Relaxed structures from a DFT study of Ta (Im-3m); in tension along [221]

They can include metastable forms, forms that only their symmetry keeps from distorting, and reference structures, such as a clean host or a free molecule. Many lattices were held, and may come from another functional.

The crystal (Ta), relaxed in r2SCAN with its tensile strain held at 1% and its other strains free:
{"group": "C2/m", "cell": {"a": 3.294, "b": 4.658, "c": 2.863, "beta": 124.64}, "sites": [["Ta", "2a", 0, 0, 0]]}

The crystal (Ta), relaxed in r2SCAN with its tensile strain held at 2.5% and its other strains free:
{"group": "C2/m", "cell": {"a": 3.28, "b": 4.642, "c": 2.869, "beta": 123.71}, "sites": [["Ta", "2a", 0, 0, 0]]}

The crystal (Ta), relaxed in r2SCAN with its tensile strain held at 5% and its other strains free:
{"group": "C2/m", "cell": {"a": 3.258, "b": 4.616, "c": 2.878, "beta": 122.18}, "sites": [["Ta", "2a", 0, 0, 0]]}

The crystal (Ta), relaxed in r2SCAN with its tensile strain held at 7.5% and its other strains free:
{"group": "C2/m", "cell": {"a": 3.228, "b": 4.598, "c": 2.887, "beta": 120.54}, "sites": [["Ta", "2a", 0, 0, 0]]}

The crystal (Ta), relaxed in r2SCAN with its tensile strain held at 10% and its other strains free:
{"group": "C2/m", "cell": {"a": 3.182, "b": 4.611, "c": 2.876, "beta": 118.47}, "sites": [["Ta", "2a", 0, 0, 0]]}

The crystal (Ta), relaxed in r2SCAN with its tensile strain held at 12.5% and its other strains free:
{"group": "C2/m", "cell": {"a": 3.188, "b": 4.577, "c": 2.874, "beta": 116.86}, "sites": [["Ta", "2a", 0, 0, 0]]}

The crystal (Ta), relaxed in r2SCAN with its tensile strain held at 15% and its other strains free:
{"group": "C2/m", "cell": {"a": 3.219, "b": 4.523, "c": 2.865, "beta": 115.35}, "sites": [["Ta", "2a", 0, 0, 0]]}

The crystal (Ta), relaxed in r2SCAN with its tensile strain held at 17.5% and its other strains free:
{"group": "C2/m", "cell": {"a": 3.221, "b": 4.508, "c": 2.864, "beta": 113.73}, "sites": [["Ta", "2a", 0, 0, 0]]}

The crystal (Ta), relaxed in r2SCAN with its tensile strain held at 20% and its other strains free:
{"group": "C2/m", "cell": {"a": 3.217, "b": 4.505, "c": 2.866, "beta": 112.08}, "sites": [["Ta", "2a", 0, 0, 0]]}

The crystal (Ta), relaxed in r2SCAN with its tensile strain held at 22.5% and its other strains free:
{"group": "C2/m", "cell": {"a": 3.216, "b": 4.503, "c": 2.865, "beta": 110.39}, "sites": [["Ta", "2a", 0, 0, 0]]}

The crystal (Ta), relaxed in r2SCAN with its tensile strain held at 25% and its other strains free:
{"group": "C2/m", "cell": {"a": 3.21, "b": 4.507, "c": 2.867, "beta": 108.7}, "sites": [["Ta", "2a", 0, 0, 0]]}

The crystal (Ta), relaxed in r2SCAN with its tensile strain held at 27.5% and its other strains free:
{"group": "C2/m", "cell": {"a": 3.213, "b": 4.505, "c": 2.868, "beta": 107.06}, "sites": [["Ta", "2a", 0, 0, 0]]}

The crystal (Ta), relaxed in r2SCAN with its tensile strain held at 32.5% and its other strains free:
{"group": "C2/m", "cell": {"a": 3.184, "b": 4.543, "c": 2.858, "beta": 103.12}, "sites": [["Ta", "2a", 0, 0, 0]]}

The crystal (Ta), relaxed in r2SCAN with its tensile strain held at 35% and its other strains free:
{"group": "C2/m", "cell": {"a": 3.166, "b": 4.57, "c": 2.844, "beta": 100.84}, "sites": [["Ta", "2a", 0, 0, 0]]}

The crystal (Ta), relaxed in r2SCAN with its tensile strain held at 30% and its other strains free:
{"group": "C2/m", "cell": {"a": 3.2, "b": 4.521, "c": 2.864, "beta": 105.14}, "sites": [["Ta", "2a", 0, 0, 0]]}

The crystal (Ta), relaxed in PBEsol with its tensile strain held at 1% and its other strains free:
{"group": "C2/m", "cell": {"a": 3.271, "b": 4.626, "c": 2.844, "beta": 124.65}, "sites": [["Ta", "2a", 0, 0, 0]]}

The crystal (Ta), relaxed in PBEsol with its tensile strain held at 2.5% and its other strains free:
{"group": "C2/m", "cell": {"a": 3.258, "b": 4.609, "c": 2.85, "beta": 123.73}, "sites": [["Ta", "2a", 0, 0, 0]]}

The crystal (Ta), relaxed in PBEsol with its tensile strain held at 5% and its other strains free:
{"group": "C2/m", "cell": {"a": 3.24, "b": 4.577, "c": 2.86, "beta": 122.23}, "sites": [["Ta", "2a", 0, 0, 0]]}

The crystal (Ta), relaxed in PBEsol with its tensile strain held at 7.5% and its other strains free:
{"group": "C2/m", "cell": {"a": 3.217, "b": 4.552, "c": 2.864, "beta": 120.58}, "sites": [["Ta", "2a", 0, 0, 0]]}

The crystal (Ta), relaxed in PBEsol with its tensile strain held at 10% and its other strains free:
{"group": "C2/m", "cell": {"a": 3.192, "b": 4.542, "c": 2.856, "beta": 118.69}, "sites": [["Ta", "2a", 0, 0, 0]]}

The crystal (Ta), relaxed in PBEsol with its tensile strain held at 12.5% and its other strains free:
{"group": "C2/m", "cell": {"a": 3.203, "b": 4.504, "c": 2.852, "beta": 117.11}, "sites": [["Ta", "2a", 0, 0, 0]]}

The crystal (Ta), relaxed in PBEsol with its tensile strain held at 15% and its other strains free:
{"group": "C2/m", "cell": {"a": 3.2, "b": 4.489, "c": 2.848, "beta": 115.42}, "sites": [["Ta", "2a", 0, 0, 0]]}

The crystal (Ta), relaxed in PBEsol with its tensile strain held at 17.5% and its other strains free:
{"group": "C2/m", "cell": {"a": 3.197, "b": 4.476, "c": 2.852, "beta": 113.84}, "sites": [["Ta", "2a", 0, 0, 0]]}

The crystal (Ta), relaxed in PBEsol with its tensile strain held at 20% and its other strains free:
{"group": "C2/m", "cell": {"a": 3.188, "b": 4.476, "c": 2.856, "beta": 112.2}, "sites": [["Ta", "2a", 0, 0, 0]]}

The crystal (Ta), relaxed in PBEsol with its tensile strain held at 22.5% and its other strains free:
{"group": "C2/m", "cell": {"a": 3.189, "b": 4.47, "c": 2.859, "beta": 110.6}, "sites": [["Ta", "2a", 0, 0, 0]]}

The crystal (Ta), relaxed in PBEsol with its tensile strain held at 25% and its other strains free:
{"group": "C2/m", "cell": {"a": 3.186, "b": 4.468, "c": 2.86, "beta": 108.93}, "sites": [["Ta", "2a", 0, 0, 0]]}

The crystal (Ta), relaxed in PBEsol with its tensile strain held at 27.5% and its other strains free:
{"group": "C2/m", "cell": {"a": 3.18, "b": 4.476, "c": 2.86, "beta": 107.18}, "sites": [["Ta", "2a", 0, 0, 0]]}

The crystal (Ta), relaxed in PBEsol with its tensile strain held at 32.5% and its other strains free:
{"group": "C2/m", "cell": {"a": 3.165, "b": 4.496, "c": 2.853, "beta": 103.45}, "sites": [["Ta", "2a", 0, 0, 0]]}

The crystal (Ta), relaxed in PBEsol with its tensile strain held at 35% and its other strains free:
{"group": "C2/m", "cell": {"a": 3.152, "b": 4.519, "c": 2.843, "beta": 101.33}, "sites": [["Ta", "2a", 0, 0, 0]]}

The crystal (Ta), relaxed in PBEsol with its tensile strain held at 30% and its other strains free:
{"group": "C2/m", "cell": {"a": 3.174, "b": 4.484, "c": 2.858, "beta": 105.37}, "sites": [["Ta", "2a", 0, 0, 0]]}

The crystal (Ta), relaxed in RPBE with its tensile strain held at 1% and its other strains free:
{"group": "C2/m", "cell": {"a": 3.328, "b": 4.708, "c": 2.894, "beta": 124.64}, "sites": [["Ta", "2a", 0, 0, 0]]}

The crystal (Ta), relaxed in RPBE with its tensile strain held at 2.5% and its other strains free:
{"group": "C2/m", "cell": {"a": 3.313, "b": 4.693, "c": 2.899, "beta": 123.71}, "sites": [["Ta", "2a", 0, 0, 0]]}

The crystal (Ta), relaxed in RPBE with its tensile strain held at 5% and its other strains free:
{"group": "C2/m", "cell": {"a": 3.29, "b": 4.67, "c": 2.909, "beta": 122.17}, "sites": [["Ta", "2a", 0, 0, 0]]}

The crystal (Ta), relaxed in RPBE with its tensile strain held at 7.5% and its other strains free:
{"group": "C2/m", "cell": {"a": 3.257, "b": 4.655, "c": 2.915, "beta": 120.49}, "sites": [["Ta", "2a", 0, 0, 0]]}

The crystal (Ta), relaxed in RPBE with its tensile strain held at 10% and its other strains free:
{"group": "C2/m", "cell": {"a": 3.212, "b": 4.664, "c": 2.912, "beta": 118.54}, "sites": [["Ta", "2a", 0, 0, 0]]}

The crystal (Ta), relaxed in RPBE with its tensile strain held at 12.5% and its other strains free:
{"group": "C2/m", "cell": {"a": 3.211, "b": 4.642, "c": 2.909, "beta": 116.87}, "sites": [["Ta", "2a", 0, 0, 0]]}

The crystal (Ta), relaxed in RPBE with its tensile strain held at 15% and its other strains free:
{"group": "C2/m", "cell": {"a": 3.242, "b": 4.587, "c": 2.902, "beta": 115.36}, "sites": [["Ta", "2a", 0, 0, 0]]}

The crystal (Ta), relaxed in RPBE with its tensile strain held at 17.5% and its other strains free:
{"group": "C2/m", "cell": {"a": 3.243, "b": 4.572, "c": 2.901, "beta": 113.75}, "sites": [["Ta", "2a", 0, 0, 0]]}

The crystal (Ta), relaxed in RPBE with its tensile strain held at 20% and its other strains free:
{"group": "C2/m", "cell": {"a": 3.241, "b": 4.565, "c": 2.903, "beta": 112.12}, "sites": [["Ta", "2a", 0, 0, 0]]}

The crystal (Ta), relaxed in RPBE with its tensile strain held at 22.5% and its other strains free:
{"group": "C2/m", "cell": {"a": 3.24, "b": 4.563, "c": 2.903, "beta": 110.46}, "sites": [["Ta", "2a", 0, 0, 0]]}

The crystal (Ta), relaxed in RPBE with its tensile strain held at 25% and its other strains free:
{"group": "C2/m", "cell": {"a": 3.234, "b": 4.566, "c": 2.907, "beta": 108.79}, "sites": [["Ta", "2a", 0, 0, 0]]}

The crystal (Ta), relaxed in RPBE with its tensile strain held at 27.5% and its other strains free:
{"group": "C2/m", "cell": {"a": 3.235, "b": 4.569, "c": 2.906, "beta": 107.11}, "sites": [["Ta", "2a", 0, 0, 0]]}

The crystal (Ta), relaxed in RPBE with its tensile strain held at 32.5% and its other strains free:
{"group": "C2/m", "cell": {"a": 3.213, "b": 4.597, "c": 2.898, "beta": 103.27}, "sites": [["Ta", "2a", 0, 0, 0]]}

The crystal (Ta), relaxed in RPBE with its tensile strain held at 35% and its other strains free:
{"group": "C2/m", "cell": {"a": 3.197, "b": 4.621, "c": 2.888, "beta": 101.12}, "sites": [["Ta", "2a", 0, 0, 0]]}

The crystal (Ta), relaxed in RPBE with its tensile strain held at 30% and its other strains free:
{"group": "C2/m", "cell": {"a": 3.226, "b": 4.578, "c": 2.904, "beta": 105.26}, "sites": [["Ta", "2a", 0, 0, 0]]}
